Relaxed structures from a DFT study of the ligand transfer F* + SiCl2(CH3)2 → Cl* + SiFCl(CH3)2, which hands Cl to a top Hf atom (originally bonded to 5 F and 3 O) on fluorinated monoclinic HfO2(-111), with 18.3 F per nm²

They can include metastable forms and reference structures, such as a clean host or a free molecule. Learned potentials proposed many of the starting structures, and made any amorphous part.

A slab (C2Cl2F48H6Hf36O48Si), relaxed in r2SCAN+rVV10 with the first 48 atoms held:
143
Lattice="11.8704 0 0 -4.9449 11.0328 0 0 0 30" pbc="T T F"
F 9.338 1.95 6.002
F 3.736 5.632 6
F -1.868 9.308 6
F 6.496 1.331 6.55
F 0.893 5.012 6.549
F 7.156 8.689 6.55
F 2.478 2.904 6.79
F 8.741 6.584 6.793
F 3.136 10.257 6.793
F -0.059 2.375 6.91
F 6.208 6.051 6.912
F 0.603 9.726 6.913
F 7.902 3.656 7.112
F 2.297 7.333 7.113
F -3.308 11.009 7.113
F 10.588 0.273 7.436
F 4.982 3.952 7.436
F -0.624 7.63 7.437
O 4.238 0.622 7.831
Hf 9.644 2.478 7.787
O -1.368 4.301 7.831
Hf 4.039 6.155 7.787
O 4.898 7.978 7.832
Hf -1.566 9.832 7.787
Hf 6.326 0.195 8.047
Hf 0.721 3.875 8.045
Hf 6.986 7.552 8.046
Hf 3.796 2.488 8.232
Hf -1.809 6.166 8.234
Hf 4.457 9.844 8.233
F 8.348 0.873 8.5
F 2.743 4.551 8.499
F -2.862 8.229 8.502
Hf 0.484 0.349 8.714
Hf 6.749 4.027 8.713
Hf 1.143 7.705 8.713
F 1.806 2.053 8.871
O 5.873 2.157 8.941
F 8.072 5.729 8.873
O 0.267 5.835 8.941
F 2.467 9.407 8.875
O 6.533 9.512 8.942
O -0.677 2.062 9.205
O 5.588 5.74 9.205
O -0.017 9.419 9.206
O 8.494 3.226 9.455
O 2.889 6.904 9.455
O -2.716 10.583 9.456
O 3.809 2.911 10.175
O -1.791 6.593 10.168
O 4.473 10.263 10.177
O 6.606 0.211 10.494
O 0.998 3.883 10.488
O 7.262 7.556 10.478
O 0.208 0.25 10.818
O 6.48 3.924 10.817
O 0.87 7.606 10.816
Hf 5.484 1.984 11.109
Hf -0.095 5.65 11.089
Hf 6.169 9.324 11.096
O 4.205 0.422 11.265
Hf -0.291 2.315 11.299
O -1.401 4.1 11.257
Hf 5.968 5.986 11.29
O 4.875 7.773 11.273
Hf 0.372 9.674 11.306
O 9.625 1.681 11.537
Hf 8.537 3.474 11.498
O 4.018 5.366 11.512
Hf 2.922 7.15 11.513
O -1.57 9.039 11.55
Hf -2.68 10.825 11.516
Hf 8.352 0.11 11.716
Hf 2.753 3.808 11.735
Hf -2.861 7.482 11.709
O 1.762 1.85 11.982
O 8.024 5.526 11.983
O 2.416 9.204 11.99
O 1.637 5.585 12.348
O -3.96 9.253 12.33
O 7.241 1.902 12.361
O -1.18 6.527 12.632
O 4.45 2.887 12.659
O 5.096 10.2 12.659
O -0.26 2.597 13.338
O 5.975 6.166 13.347
O 0.431 9.986 13.358
O 2.634 0.046 13.609
O 8.869 3.703 13.608
O 3.307 7.411 13.591
O -3.244 7.282 13.842
F 0.166 0.069 13.905
O 2.348 3.626 13.866
F 0.798 7.435 13.919
O 3.048 10.949 13.864
Hf 1.471 1.766 14.069
Hf 7.731 5.433 14.076
Hf 2.147 9.105 14.102
F 6.421 3.684 14.161
F -0.134 4.902 14.323
F 6.177 8.522 14.289
F 5.478 1.323 14.426
Hf 7.619 1.896 14.595
Hf -1.186 6.956 14.57
Hf 5.143 10.618 14.604
Hf 4.377 3.307 14.665
Hf 1.891 5.609 14.745
Hf -3.654 9.249 14.742
O 9.659 1.473 14.831
O -1.558 8.843 14.892
O 3.949 5.209 14.955
Hf 4.845 6.992 15.037
Hf -0.744 10.69 15.047
Hf -1.41 3.315 15.066
F 3.177 1.8 15.384
F -2.374 5.474 15.37
F 3.939 9.153 15.367
F 0.309 2.111 15.685
F 6.614 5.872 15.691
F 1.001 9.502 15.703
F 8.367 3.297 15.919
F 2.628 7.147 15.869
F 6.587 10.125 15.944
F -2.831 10.687 15.932
F 0.14 6.562 16.011
F 7.233 0.909 16.172
F 1.73 4.459 16.239
F 8.14 8.063 16.225
F 5.331 3.107 16.319
F 4.51 0.142 16.848
F -1.077 3.836 16.845
F 5.094 7.46 16.848
Cl 9.776 0.293 17.774
H 1.545 10.272 18.004
H 6.913 2.345 18.167
H 2.613 9.203 18.947
C 2.089 10.16 18.941
H 8.348 2.961 19.013
C 7.539 2.23 19.051
Si 8.213 0.521 19.173
H 1.364 10.159 19.758
H 6.932 2.437 19.936
Cl 9.163 0.31 20.983

A slab (C2Cl2F48H6Hf36O48Si), relaxed in r2SCAN+rVV10 with the first 48 atoms held:
143
Lattice="11.8704 0 0 -4.9449 11.0328 0 0 0 30" pbc="T T F"
F 9.338 1.95 6.002
F 3.736 5.632 6
F -1.868 9.308 6
F 6.496 1.331 6.55
F 0.893 5.012 6.549
F 7.156 8.689 6.55
F 2.478 2.904 6.79
F 8.741 6.584 6.793
F 3.136 10.257 6.793
F -0.059 2.375 6.91
F 6.208 6.051 6.912
F 0.603 9.726 6.913
F 7.902 3.656 7.112
F 2.297 7.333 7.113
F -3.308 11.009 7.113
F 10.588 0.273 7.436
F 4.982 3.952 7.436
F -0.624 7.63 7.437
O 4.238 0.622 7.831
Hf 9.644 2.478 7.787
O -1.368 4.301 7.831
Hf 4.039 6.155 7.787
O 4.898 7.978 7.832
Hf -1.566 9.832 7.787
Hf 6.326 0.195 8.047
Hf 0.721 3.875 8.045
Hf 6.986 7.552 8.046
Hf 3.796 2.488 8.232
Hf -1.809 6.166 8.234
Hf 4.457 9.844 8.233
F 8.348 0.873 8.5
F 2.743 4.551 8.499
F -2.862 8.229 8.502
Hf 0.484 0.349 8.714
Hf 6.749 4.027 8.713
Hf 1.143 7.705 8.713
F 1.806 2.053 8.871
O 5.873 2.157 8.941
F 8.072 5.729 8.873
O 0.267 5.835 8.941
F 2.467 9.407 8.875
O 6.533 9.512 8.942
O -0.677 2.062 9.205
O 5.588 5.74 9.205
O -0.017 9.419 9.206
O 8.494 3.226 9.455
O 2.889 6.904 9.455
O -2.716 10.583 9.456
O 3.81 2.913 10.171
O -1.794 6.591 10.172
O 4.471 10.269 10.172
O 6.601 0.201 10.479
O 0.996 3.879 10.479
O 7.262 7.558 10.48
O 0.212 0.251 10.816
O 6.477 3.928 10.815
O 0.871 7.606 10.815
Hf 5.503 1.972 11.089
Hf -0.101 5.65 11.09
Hf 6.163 9.327 11.09
O 4.212 0.419 11.272
Hf -0.292 2.311 11.297
O -1.394 4.096 11.27
Hf 5.972 5.988 11.296
O 4.871 7.775 11.268
Hf 0.368 9.666 11.298
O 9.632 1.683 11.536
Hf 8.53 3.469 11.512
O 4.026 5.361 11.535
Hf 2.924 7.148 11.513
O -1.579 9.039 11.536
Hf -2.68 10.825 11.514
Hf 8.342 0.131 11.717
Hf 2.737 3.809 11.716
Hf -2.867 7.486 11.717
O 1.762 1.851 11.989
O 8.027 5.528 11.986
O 2.42 9.206 11.989
O 7.244 1.902 12.331
O 1.639 5.58 12.331
O -3.966 9.258 12.334
O 4.432 2.864 12.639
O -1.173 6.541 12.641
O 5.091 10.218 12.639
O -0.261 2.552 13.351
O 6.001 6.228 13.351
O 0.396 9.903 13.354
O 2.65 0.044 13.607
O 8.917 3.724 13.604
O 3.315 7.405 13.605
F 0.17 0.052 13.938
O 2.367 3.62 13.858
F 6.437 3.728 13.941
O -3.238 7.299 13.858
F 0.832 7.403 13.943
O 3.025 10.974 13.859
Hf 1.493 1.756 14.088
Hf 7.757 5.434 14.08
Hf 2.151 9.11 14.089
F 5.497 1.214 14.312
F -0.107 4.892 14.313
F 6.156 8.57 14.312
Hf 4.446 3.284 14.575
Hf -1.16 6.962 14.578
Hf 5.105 10.638 14.576
Hf 7.518 1.895 14.767
Hf 1.913 5.573 14.772
Hf -3.69 9.258 14.76
O 9.608 1.473 14.966
Hf -1.409 3.296 15.028
O 4.005 5.152 14.97
Hf 4.855 6.978 15.033
O -1.603 8.828 14.977
Hf -0.749 10.654 15.038
F 3.252 1.827 15.375
F -2.354 5.501 15.372
F 3.913 9.18 15.38
F 0.337 2.119 15.69
F 6.608 5.804 15.686
F 0.997 9.475 15.694
F 8.317 3.387 15.909
F 2.71 7.065 15.907
F -2.892 10.742 15.909
F 5.779 2.859 16.012
F 0.173 6.534 16.015
F 6.439 10.218 16.01
F 7.36 0.75 16.257
F 1.752 4.423 16.259
F 8.002 8.11 16.251
F 4.527 0.169 16.81
F -1.089 3.828 16.81
F 5.174 7.499 16.82
H 7.045 4.308 17.95
H -1.865 5.772 17.951
H -2.788 7.254 18.341
H 6.324 5.85 18.464
C 6.82 4.941 18.81
C -2.288 6.377 18.755
H -1.47 6.707 19.396
H 6.137 4.398 19.466
Si 8.372 5.363 19.72
Cl 9.293 3.613 20.288
Cl 7.86 6.406 21.416

A slab (C2Cl2F48H6Hf36O48Si), relaxed in r2SCAN+rVV10 with the first 48 atoms held:
143
Lattice="11.8704 0 0 -4.9449 11.0328 0 0 0 30" pbc="T T F"
F 9.338 1.95 6.002
F 3.736 5.632 6
F -1.868 9.308 6
F 6.496 1.331 6.55
F 0.893 5.012 6.549
F 7.156 8.689 6.55
F 2.478 2.904 6.79
F 8.741 6.584 6.793
F 3.136 10.257 6.793
F -0.059 2.375 6.91
F 6.208 6.051 6.912
F 0.603 9.726 6.913
F 7.902 3.656 7.112
F 2.297 7.333 7.113
F -3.308 11.009 7.113
F 10.588 0.273 7.436
F 4.982 3.952 7.436
F -0.624 7.63 7.437
O 4.238 0.622 7.831
Hf 9.644 2.478 7.787
O -1.368 4.301 7.831
Hf 4.039 6.155 7.787
O 4.898 7.978 7.832
Hf -1.566 9.832 7.787
Hf 6.326 0.195 8.047
Hf 0.721 3.875 8.045
Hf 6.986 7.552 8.046
Hf 3.796 2.488 8.232
Hf -1.809 6.166 8.234
Hf 4.457 9.844 8.233
F 8.348 0.873 8.5
F 2.743 4.551 8.499
F -2.862 8.229 8.502
Hf 0.484 0.349 8.714
Hf 6.749 4.027 8.713
Hf 1.143 7.705 8.713
F 1.806 2.053 8.871
O 5.873 2.157 8.941
F 8.072 5.729 8.873
O 0.267 5.835 8.941
F 2.467 9.407 8.875
O 6.533 9.512 8.942
O -0.677 2.062 9.205
O 5.588 5.74 9.205
O -0.017 9.419 9.206
O 8.494 3.226 9.455
O 2.889 6.904 9.455
O -2.716 10.583 9.456
O 3.811 2.911 10.171
O -1.793 6.594 10.17
O 4.471 10.267 10.174
O 6.604 0.203 10.484
O 0.997 3.879 10.477
O 7.259 7.559 10.478
O 0.211 0.252 10.816
O 6.477 3.925 10.816
O 0.871 7.606 10.815
Hf 5.503 1.973 11.09
Hf -0.102 5.649 11.088
Hf 6.164 9.327 11.091
O 4.212 0.419 11.27
Hf -0.292 2.311 11.297
O -1.395 4.097 11.258
Hf 5.971 5.988 11.295
O 4.871 7.774 11.274
Hf 0.369 9.666 11.3
O 9.631 1.683 11.537
Hf 8.532 3.471 11.511
O 4.023 5.361 11.529
Hf 2.923 7.146 11.513
O -1.578 9.04 11.537
Hf -2.68 10.826 11.514
Hf 8.344 0.127 11.721
Hf 2.737 3.808 11.716
Hf -2.867 7.487 11.713
O 1.761 1.852 11.988
O 8.022 5.532 11.979
O 2.421 9.202 11.992
O 7.247 1.9 12.341
O 1.636 5.579 12.332
O -3.965 9.26 12.331
O 4.434 2.868 12.638
O -1.176 6.537 12.637
O 5.09 10.215 12.648
O -0.257 2.569 13.349
O 5.993 6.209 13.351
O 0.399 9.906 13.355
O 2.652 0.054 13.606
O 8.93 3.747 13.597
O 3.306 7.392 13.608
O -3.241 7.296 13.848
F 0.167 0.063 13.928
O 2.367 3.624 13.858
F 6.444 3.717 13.948
F 0.825 7.4 13.941
O 3.021 10.961 13.861
Hf 1.49 1.761 14.086
Hf 7.755 5.436 14.078
Hf 2.148 9.103 14.093
F 5.486 1.219 14.313
F -0.115 4.897 14.323
F 6.157 8.548 14.293
Hf 4.445 3.285 14.578
Hf -1.168 6.958 14.575
Hf 5.11 10.634 14.582
Hf 7.52 1.886 14.742
Hf 1.913 5.579 14.762
Hf -3.693 9.249 14.764
O 9.605 1.478 14.899
Hf -1.413 3.298 15.032
O 3.999 5.151 14.981
Hf 4.855 6.974 15.035
O -1.599 8.829 14.959
Hf -0.752 10.654 15.037
F 3.245 1.834 15.382
F -2.367 5.51 15.386
F 3.921 9.171 15.377
F 0.327 2.125 15.69
F 6.606 5.795 15.69
F 0.994 9.473 15.696
F 8.329 3.366 15.894
F 2.7 7.07 15.908
F -2.882 10.736 15.908
F 5.762 2.873 16.024
F 0.157 6.547 16.019
F 6.491 10.165 15.975
F 7.329 0.757 16.241
F 8.044 8.081 16.245
F 1.738 4.435 16.257
F 4.513 0.156 16.818
F -1.106 3.844 16.822
F 5.173 7.495 16.819
Cl 10.052 0.693 18.096
H 8.309 3.675 18.307
H 7.224 2.32 18.673
C 8.008 2.963 19.076
H -0.576 3.542 19.267
Si 9.462 1.974 19.629
H 7.599 3.519 19.922
C -0.925 2.953 20.117
H -0.119 2.295 20.441
H -1.169 3.629 20.94
Cl 8.893 0.762 21.189

A slab (ClF47Hf36O48), relaxed in r2SCAN+rVV10 with the first 48 atoms held:
132
Lattice="11.8704 0 0 -4.9449 11.0328 0 0 0 30" pbc="T T F"
F 9.338 1.95 6.002
F 3.736 5.632 6
F -1.868 9.308 6
F 6.496 1.331 6.55
F 0.893 5.012 6.549
F 7.156 8.689 6.55
F 2.478 2.904 6.79
F 8.741 6.584 6.793
F 3.136 10.257 6.793
F -0.059 2.375 6.91
F 6.208 6.051 6.912
F 0.603 9.726 6.913
F 7.902 3.656 7.112
F 2.297 7.333 7.113
F -3.308 11.009 7.113
F 10.588 0.273 7.436
F 4.982 3.952 7.436
F -0.624 7.63 7.437
O 4.238 0.622 7.831
Hf 9.644 2.478 7.787
O -1.368 4.301 7.831
Hf 4.039 6.155 7.787
O 4.898 7.978 7.832
Hf -1.566 9.832 7.787
Hf 6.326 0.195 8.047
Hf 0.721 3.875 8.045
Hf 6.986 7.552 8.046
Hf 3.796 2.488 8.232
Hf -1.809 6.166 8.234
Hf 4.457 9.844 8.233
F 8.348 0.873 8.5
F 2.743 4.551 8.499
F -2.862 8.229 8.502
Hf 0.484 0.349 8.714
Hf 6.749 4.027 8.713
Hf 1.143 7.705 8.713
F 1.806 2.053 8.871
O 5.873 2.157 8.941
F 8.072 5.729 8.873
O 0.267 5.835 8.941
F 2.467 9.407 8.875
O 6.533 9.512 8.942
O -0.677 2.062 9.205
O 5.588 5.74 9.205
O -0.017 9.419 9.206
O 8.494 3.226 9.455
O 2.889 6.904 9.455
O -2.716 10.583 9.456
O 3.813 2.914 10.178
O -1.793 6.595 10.169
O 4.471 10.264 10.173
O 6.607 0.211 10.492
O 1.002 3.883 10.489
O 7.26 7.555 10.477
O 0.209 0.251 10.817
O 6.48 3.925 10.819
O 0.87 7.607 10.817
Hf 5.489 1.982 11.11
Hf -0.097 5.65 11.089
Hf 6.166 9.325 11.091
O 4.206 0.42 11.251
Hf -0.287 2.315 11.297
O -1.399 4.101 11.258
Hf 5.968 5.986 11.295
O 4.872 7.772 11.272
Hf 0.37 9.675 11.304
O 9.629 1.684 11.537
Hf 8.536 3.474 11.5
O 4.022 5.362 11.529
Hf 2.922 7.15 11.515
Hf -2.68 10.827 11.512
O -1.571 9.038 11.554
Hf 8.349 0.118 11.712
Hf 2.754 3.801 11.738
Hf -2.867 7.485 11.712
O 1.769 1.847 11.98
O 8.024 5.528 11.99
O 2.412 9.207 11.998
O 1.638 5.582 12.345
O -3.966 9.256 12.329
O 7.247 1.905 12.367
O -1.189 6.531 12.631
O 5.092 10.204 12.643
O 4.455 2.856 12.673
O -0.236 2.6 13.333
O 5.986 6.192 13.352
O 0.426 10.003 13.357
O 2.641 0.046 13.596
O 8.876 3.702 13.601
O 3.293 7.405 13.593
F 0.158 0.06 13.934
O 2.361 3.622 13.868
O -3.25 7.294 13.857
F 0.794 7.445 13.894
O 3.04 10.967 13.858
Hf 1.485 1.759 14.077
F 6.43 3.691 14.128
Hf 7.737 5.437 14.087
Hf 2.139 9.11 14.109
F -0.12 4.919 14.3
F 6.169 8.563 14.313
F 5.561 1.307 14.511
Hf 7.645 1.914 14.638
Hf -1.182 6.986 14.562
Hf 5.103 10.639 14.582
Hf 4.401 3.318 14.665
Hf 1.903 5.617 14.726
Hf -3.687 9.27 14.746
O 9.689 1.514 14.808
O 3.96 5.214 14.948
O -1.609 8.861 14.923
Hf -1.382 3.347 15.042
Hf 4.844 7.004 15.043
Hf -0.755 10.687 15.04
F 3.934 9.138 15.347
F 3.222 1.791 15.367
F -2.346 5.492 15.357
F 0.333 2.147 15.683
F 6.616 5.88 15.694
F 0.931 9.43 15.683
F 8.346 3.383 15.888
F 2.628 7.145 15.865
F -2.93 10.759 15.895
F 0.137 6.571 15.994
F 6.417 10.223 16.02
F 1.731 4.475 16.227
F 5.387 3.122 16.301
F 8.039 8.135 16.251
Cl 7.552 0.681 16.685
F -1.094 3.815 16.841
F 4.436 0.077 16.858
F 5.087 7.454 16.855
